Relaxed structures from a DFT study of H2O adsorbed on α-cristobalite SiO2(101) with 4.9 Si-CH3 per nm²

They can include metastable forms and reference structures, such as a clean host or a free molecule. Learned potentials proposed many of the starting structures, and made any amorphous part.

A slab (C8H34O57Si32), relaxed in r2SCAN+rVV10 with the first 40 atoms held:
131
Lattice="12.8567 0 0 -2.0524 12.6918 0 0 0 26" pbc="T T F"
H 7.08 2.814 5
H 3.353 5.987 5
H -0.375 9.16 5
H 8.755 12.333 5
H 1.73 0.184 5.474
H 10.859 3.357 5.474
H 7.132 6.53 5.474
H 3.405 9.703 5.474
O 5.86 1.102 6.332
O 2.133 4.275 6.332
O 11.262 7.448 6.332
O 7.535 10.621 6.332
Si 6.589 2.542 6.355
Si 2.862 5.715 6.355
Si -0.866 8.888 6.355
Si 8.264 12.061 6.355
Si 2.254 0.294 6.843
O 9.267 0.518 6.773
Si 11.383 3.467 6.843
O 5.539 3.691 6.773
Si 7.656 6.64 6.843
O 1.812 6.864 6.773
Si 3.929 9.813 6.843
O 10.941 10.037 6.773
O 0 2.816 6.898
O 9.129 5.989 6.898
O 5.402 9.162 6.898
O 1.675 12.335 6.898
Si 5.232 0.017 7.345
O 2.383 1.84 7.29
Si 1.505 3.19 7.345
O 11.512 5.013 7.29
Si 10.634 6.363 7.345
O 7.785 8.186 7.29
Si 6.907 9.536 7.345
O 4.058 11.358 7.29
O 7.806 2.577 7.414
O 4.078 5.75 7.414
O 0.351 8.923 7.414
O 9.48 12.096 7.414
Si 9.103 1.719 7.841
Si 5.375 4.893 7.841
Si 1.648 8.065 7.841
Si 10.778 11.24 7.843
O 10.408 2.672 7.866
O 6.681 5.844 7.865
O 2.953 9.018 7.865
O -0.773 12.19 7.865
O 5.272 0.626 8.844
O 1.551 3.828 8.833
O 10.685 6.97 8.842
O 6.948 10.156 8.839
O 8.9 1.116 9.324
O 5.158 4.294 9.32
O 1.433 7.467 9.32
O 10.566 10.657 9.332
Si 4.75 0.357 10.346
O 0.286 2.09 10.298
Si 1.019 3.53 10.327
Si 10.151 6.7 10.339
O 5.657 8.442 10.339
Si 6.407 9.868 10.331
O 9.386 5.28 10.372
O 1.946 11.622 10.388
O 9.13 7.881 10.744
O 11.021 0.609 10.848
Si 9.55 1.271 10.791
O 3.718 1.519 10.775
O 7.27 3.762 10.816
Si 5.808 4.445 10.789
O -0.029 4.669 10.789
O 3.547 6.934 10.818
Si 2.082 7.61 10.791
O -0.19 10.12 10.844
Si -1.65 10.806 10.806
O 5.373 11.028 10.766
O 9.676 2.819 11.234
O 5.966 5.996 11.222
O 2.224 9.16 11.234
Si 12.519 1.018 11.346
Si 5.037 7.325 11.339
O -1.497 12.35 11.267
O 5.98 0.403 11.402
O 2.228 3.555 11.404
Si 8.754 4.154 11.353
O 11.361 6.728 11.413
O 7.618 9.892 11.405
Si 1.306 10.495 11.366
O 8.609 0.473 11.843
O 4.841 3.698 11.841
O 1.12 6.847 11.834
Si 3.547 2.719 11.858
Si -0.182 5.88 11.864
Si 8.935 9.05 11.853
O 10.214 10.068 11.853
Si 5.222 12.224 11.856
C 12.489 1.71 13.051
H 11.663 2.421 13.123
C 8.667 4.712 13.108
C 4.963 7.912 13.086
C 1.226 11.06 13.12
H 7.82 5.387 13.24
H 4.143 8.623 13.198
H 9.262 11.405 13.241
H 0.395 11.758 13.242
H 7.978 12.207 13.15
H 0.55 2.246 13.293
H 9.566 5.239 13.43
H 5.88 8.408 13.407
H 2.135 11.566 13.445
C 3.381 2.088 13.579
C -0.354 5.296 13.6
H 7.989 7.63 13.627
C 8.772 8.385 13.557
C 5.044 11.602 13.577
H 2.583 1.353 13.681
H 11.677 4.599 13.738
H 4.228 10.887 13.674
H 12.316 0.934 13.797
H 8.519 3.856 13.77
H 4.774 7.074 13.759
H 1.05 10.212 13.785
O 8.573 11.796 13.79
H 4.316 1.615 13.885
H 0.563 4.795 13.916
H 9.712 7.92 13.864
H 5.966 11.11 13.896
H 3.18 2.907 14.273
H -0.513 6.149 14.264
H 8.542 9.191 14.256
H 4.856 12.43 14.265

A slab (C8H34O57Si32), relaxed in r2SCAN+rVV10 with the first 40 atoms held:
131
Lattice="12.8567 0 0 -2.0524 12.6918 0 0 0 26" pbc="T T F"
H 7.08 2.814 5
H 3.353 5.987 5
H -0.375 9.16 5
H 8.755 12.333 5
H 1.73 0.184 5.474
H 10.859 3.357 5.474
H 7.132 6.53 5.474
H 3.405 9.703 5.474
O 5.86 1.102 6.332
O 2.133 4.275 6.332
O 11.262 7.448 6.332
O 7.535 10.621 6.332
Si 6.589 2.542 6.355
Si 2.862 5.715 6.355
Si -0.866 8.888 6.355
Si 8.264 12.061 6.355
Si 2.254 0.294 6.843
O 9.267 0.518 6.773
Si 11.383 3.467 6.843
O 5.539 3.691 6.773
Si 7.656 6.64 6.843
O 1.812 6.864 6.773
Si 3.929 9.813 6.843
O 10.941 10.037 6.773
O 0 2.816 6.898
O 9.129 5.989 6.898
O 5.402 9.162 6.898
O 1.675 12.335 6.898
Si 5.232 0.017 7.345
O 2.383 1.84 7.29
Si 1.505 3.19 7.345
O 11.512 5.013 7.29
Si 10.634 6.363 7.345
O 7.785 8.186 7.29
Si 6.907 9.536 7.345
O 4.058 11.358 7.29
O 7.806 2.577 7.414
O 4.078 5.75 7.414
O 0.351 8.923 7.414
O 9.48 12.096 7.414
Si 9.103 1.719 7.841
Si 5.375 4.893 7.841
Si 1.648 8.065 7.841
Si 10.778 11.24 7.843
O 10.408 2.672 7.866
O 6.681 5.844 7.865
O 2.953 9.019 7.865
O -0.773 12.19 7.865
O 5.271 0.626 8.843
O 1.551 3.828 8.833
O 10.685 6.97 8.842
O 6.948 10.156 8.839
O 8.899 1.116 9.324
O 5.158 4.294 9.32
O 1.433 7.467 9.321
O 10.566 10.657 9.332
Si 4.748 0.359 10.346
O 0.281 2.094 10.3
Si 1.017 3.532 10.327
Si 10.149 6.703 10.339
O 5.653 8.445 10.34
Si 6.406 9.87 10.331
O 9.382 5.284 10.374
O 1.942 11.625 10.388
O 9.13 7.886 10.742
Si 9.549 1.273 10.792
O 3.717 1.523 10.773
O 7.269 3.762 10.819
Si 5.807 4.447 10.79
O -0.029 4.673 10.786
O 3.546 6.934 10.821
Si 2.081 7.612 10.791
O -0.192 10.121 10.848
Si -1.651 10.808 10.806
O 5.373 11.033 10.763
O 11.019 0.61 10.851
O 9.676 2.821 11.232
O 5.966 5.998 11.221
O 2.224 9.163 11.232
Si 12.517 1.019 11.347
Si 5.035 7.326 11.34
O -1.497 12.353 11.265
O 5.977 0.404 11.403
O 2.225 3.556 11.405
Si 8.752 4.155 11.354
O 11.358 6.73 11.414
O 7.615 9.893 11.406
Si 1.305 10.497 11.367
O 8.605 0.477 11.844
O 4.838 3.702 11.841
O 1.117 6.851 11.834
Si 3.545 2.721 11.858
Si -0.184 5.883 11.863
Si 8.934 9.053 11.852
O 10.211 10.072 11.854
Si 5.22 12.226 11.855
C 12.488 1.709 13.054
H 11.653 2.407 13.133
C 8.667 4.71 13.11
C 4.965 7.911 13.088
C 1.229 11.062 13.121
H 7.822 5.388 13.243
H 4.131 8.605 13.209
H 9.252 11.411 13.236
H 0.399 11.759 13.246
H 7.97 12.217 13.153
H 0.544 2.257 13.29
H 9.567 5.234 13.433
H 5.875 8.426 13.4
H 2.139 11.568 13.444
C 3.377 2.089 13.578
C -0.355 5.294 13.598
H 7.984 7.635 13.627
C 8.771 8.386 13.557
C 5.042 11.6 13.575
H 2.578 1.355 13.678
H 11.68 4.591 13.732
H 4.233 10.876 13.666
H 12.332 0.929 13.8
H 8.515 3.853 13.77
H 4.8 7.069 13.763
H 1.056 10.213 13.787
O 8.565 11.802 13.79
H 4.311 1.614 13.885
H 0.565 4.798 13.915
H 9.709 7.916 13.861
H 5.967 11.117 13.897
H 3.177 2.908 14.272
H -0.521 6.144 14.264
H 8.546 9.192 14.257
H 4.842 12.424 14.264

A slab (C8H34O57Si32), relaxed in r2SCAN+rVV10 with the first 40 atoms held:
131
Lattice="12.8567 0 0 -2.0524 12.6918 0 0 0 26" pbc="T T F"
H 7.08 2.814 5
H 3.353 5.987 5
H -0.375 9.16 5
H 8.755 12.333 5
H 1.73 0.184 5.474
H 10.859 3.357 5.474
H 7.132 6.53 5.474
H 3.405 9.703 5.474
O 5.86 1.102 6.332
O 2.133 4.275 6.332
O 11.262 7.448 6.332
O 7.535 10.621 6.332
Si 6.589 2.542 6.355
Si 2.862 5.715 6.355
Si -0.866 8.888 6.355
Si 8.264 12.061 6.355
Si 2.254 0.294 6.843
O 9.267 0.518 6.773
Si 11.383 3.467 6.843
O 5.539 3.691 6.773
Si 7.656 6.64 6.843
O 1.812 6.864 6.773
Si 3.929 9.813 6.843
O 10.941 10.037 6.773
O 0 2.816 6.898
O 9.129 5.989 6.898
O 5.402 9.162 6.898
O 1.675 12.335 6.898
Si 5.232 0.017 7.345
O 2.383 1.84 7.29
Si 1.505 3.19 7.345
O 11.512 5.013 7.29
Si 10.634 6.363 7.345
O 7.785 8.186 7.29
Si 6.907 9.536 7.345
O 4.058 11.358 7.29
O 7.806 2.577 7.414
O 4.078 5.75 7.414
O 0.351 8.923 7.414
O 9.48 12.096 7.414
Si 9.104 1.719 7.841
Si 5.375 4.893 7.841
Si 1.648 8.065 7.841
Si 10.778 11.239 7.843
O 10.408 2.673 7.866
O 6.681 5.845 7.865
O 2.953 9.018 7.865
O -0.773 12.19 7.865
O 5.271 0.627 8.843
O 1.551 3.827 8.833
O 10.685 6.972 8.842
O 6.947 10.156 8.839
O 8.901 1.117 9.325
O 5.159 4.294 9.321
O 1.433 7.468 9.322
O 10.566 10.655 9.331
Si 4.749 0.358 10.346
O 0.28 2.095 10.303
Si 1.018 3.532 10.327
Si 10.149 6.703 10.339
O 5.654 8.444 10.341
Si 6.406 9.87 10.332
O 9.384 5.283 10.371
O 1.945 11.622 10.385
O 9.129 7.884 10.744
Si 9.55 1.274 10.792
O 3.716 1.519 10.776
O 7.27 3.763 10.819
Si 5.808 4.446 10.79
O -0.028 4.675 10.782
O 3.545 6.935 10.822
Si 2.08 7.612 10.793
O -0.191 10.12 10.845
Si -1.65 10.807 10.804
O 5.373 11.032 10.764
O 11.02 0.61 10.852
O 9.677 2.822 11.234
O 5.965 5.997 11.223
O 2.223 9.162 11.236
Si 12.518 1.018 11.348
Si 5.035 7.326 11.342
O -1.496 12.352 11.26
O 5.977 0.404 11.403
O 2.227 3.558 11.403
Si 8.754 4.156 11.353
O 11.358 6.73 11.413
O 7.617 9.894 11.405
Si 1.306 10.498 11.365
O 8.606 0.478 11.843
O 4.84 3.698 11.841
O 1.116 6.851 11.836
Si 3.545 2.72 11.858
Si -0.184 5.882 11.862
Si 8.935 9.053 11.853
O 10.212 10.071 11.853
Si 5.221 12.226 11.856
C 12.498 1.697 13.061
C 8.672 4.717 13.108
C 4.964 7.912 13.089
C 1.225 11.069 13.116
H 7.974 12.221 13.149
H 11.617 2.332 13.18
H 7.831 5.399 13.238
H 4.131 8.607 13.208
H 9.257 11.415 13.231
H 0.418 11.796 13.227
H 0.52 2.309 13.268
H 9.576 5.237 13.428
H 5.874 8.426 13.402
H 2.148 11.545 13.45
C 3.372 2.094 13.58
C -0.36 5.285 13.594
H 7.983 7.642 13.632
C 8.771 8.39 13.559
C 5.046 11.603 13.577
H 2.552 1.385 13.688
H 11.693 4.558 13.711
H 4.241 10.875 13.671
H 12.427 0.906 13.807
H 8.517 3.863 13.771
H 4.797 7.071 13.765
H 1.013 10.23 13.782
O 8.572 11.809 13.785
H 4.294 1.594 13.883
H 0.568 4.812 13.92
H 9.709 7.92 13.864
H 5.974 11.126 13.899
H 3.199 2.921 14.273
H -0.559 6.126 14.262
H 8.548 9.2 14.256
H 4.843 12.428 14.264

A slab (C8H34O57Si32), relaxed in r2SCAN+rVV10 with the first 40 atoms held:
131
Lattice="12.8567 0 0 -2.0524 12.6918 0 0 0 26" pbc="T T F"
H 7.08 2.814 5
H 3.353 5.987 5
H -0.375 9.16 5
H 8.755 12.333 5
H 1.73 0.184 5.474
H 10.859 3.357 5.474
H 7.132 6.53 5.474
H 3.405 9.703 5.474
O 5.86 1.102 6.332
O 2.133 4.275 6.332
O 11.262 7.448 6.332
O 7.535 10.621 6.332
Si 6.589 2.542 6.355
Si 2.862 5.715 6.355
Si -0.866 8.888 6.355
Si 8.264 12.061 6.355
Si 2.254 0.294 6.843
O 9.267 0.518 6.773
Si 11.383 3.467 6.843
O 5.539 3.691 6.773
Si 7.656 6.64 6.843
O 1.812 6.864 6.773
Si 3.929 9.813 6.843
O 10.941 10.037 6.773
O 0 2.816 6.898
O 9.129 5.989 6.898
O 5.402 9.162 6.898
O 1.675 12.335 6.898
Si 5.232 0.017 7.345
O 2.383 1.84 7.29
Si 1.505 3.19 7.345
O 11.512 5.013 7.29
Si 10.634 6.363 7.345
O 7.785 8.186 7.29
Si 6.907 9.536 7.345
O 4.058 11.358 7.29
O 7.806 2.577 7.414
O 4.078 5.75 7.414
O 0.351 8.923 7.414
O 9.48 12.096 7.414
Si 9.104 1.719 7.841
Si 5.375 4.893 7.841
Si 1.648 8.065 7.841
Si 10.778 11.24 7.843
O 10.408 2.673 7.866
O 6.681 5.844 7.865
O 2.953 9.018 7.865
O -0.773 12.19 7.865
O 5.272 0.626 8.843
O 1.55 3.827 8.833
O 10.684 6.971 8.842
O 6.947 10.156 8.839
O 8.901 1.116 9.325
O 5.159 4.294 9.321
O 1.433 7.467 9.32
O 10.567 10.656 9.332
Si 4.748 0.36 10.346
O 0.28 2.096 10.303
Si 1.017 3.533 10.327
Si 10.149 6.703 10.339
O 5.653 8.445 10.341
Si 6.406 9.87 10.331
O 9.383 5.284 10.374
O 1.941 11.626 10.389
O 9.129 7.886 10.743
Si 9.549 1.273 10.793
O 3.717 1.524 10.772
O 7.269 3.763 10.819
Si 5.807 4.446 10.791
O -0.028 4.676 10.784
O 3.545 6.934 10.82
Si 2.081 7.613 10.791
O -0.192 10.12 10.849
Si -1.651 10.808 10.806
O 5.372 11.033 10.763
O 11.019 0.61 10.853
O 9.676 2.821 11.233
O 5.965 5.998 11.222
O 2.225 9.163 11.23
Si 12.518 1.019 11.349
Si 5.035 7.326 11.341
O -1.496 12.353 11.263
O 5.977 0.405 11.403
O 2.226 3.559 11.404
Si 8.753 4.155 11.355
O 11.359 6.732 11.413
O 7.615 9.894 11.406
Si 1.306 10.497 11.367
O 8.605 0.477 11.844
O 4.839 3.7 11.842
O 1.117 6.853 11.835
Si 3.545 2.721 11.857
Si -0.184 5.884 11.863
Si 8.934 9.053 11.852
O 10.211 10.073 11.853
Si 5.22 12.226 11.855
C 12.494 1.703 13.059
C 8.669 4.711 13.111
C 4.963 7.911 13.088
C 1.232 11.059 13.123
H 11.63 2.363 13.162
H 7.828 5.396 13.242
H 4.133 8.611 13.206
H 9.252 11.415 13.232
H 7.97 12.222 13.154
H 0.53 2.289 13.277
H 0.394 11.746 13.254
H 9.572 5.228 13.436
H 5.874 8.418 13.405
H 2.138 11.575 13.441
C 3.37 2.087 13.576
C -0.358 5.292 13.596
H 7.984 7.638 13.629
C 8.771 8.388 13.557
C 5.042 11.602 13.575
H 2.569 1.355 13.67
H 11.691 4.572 13.72
H 4.231 10.88 13.669
H 12.389 0.915 13.806
H 8.509 3.855 13.77
H 4.787 7.069 13.762
H 1.073 10.207 13.787
O 8.568 11.807 13.788
H 4.302 1.609 13.886
H 0.569 4.814 13.921
H 9.709 7.918 13.862
H 5.967 11.115 13.896
H 3.168 2.905 14.271
H -0.547 6.137 14.262
H 8.547 9.196 14.257
H 4.847 12.427 14.264
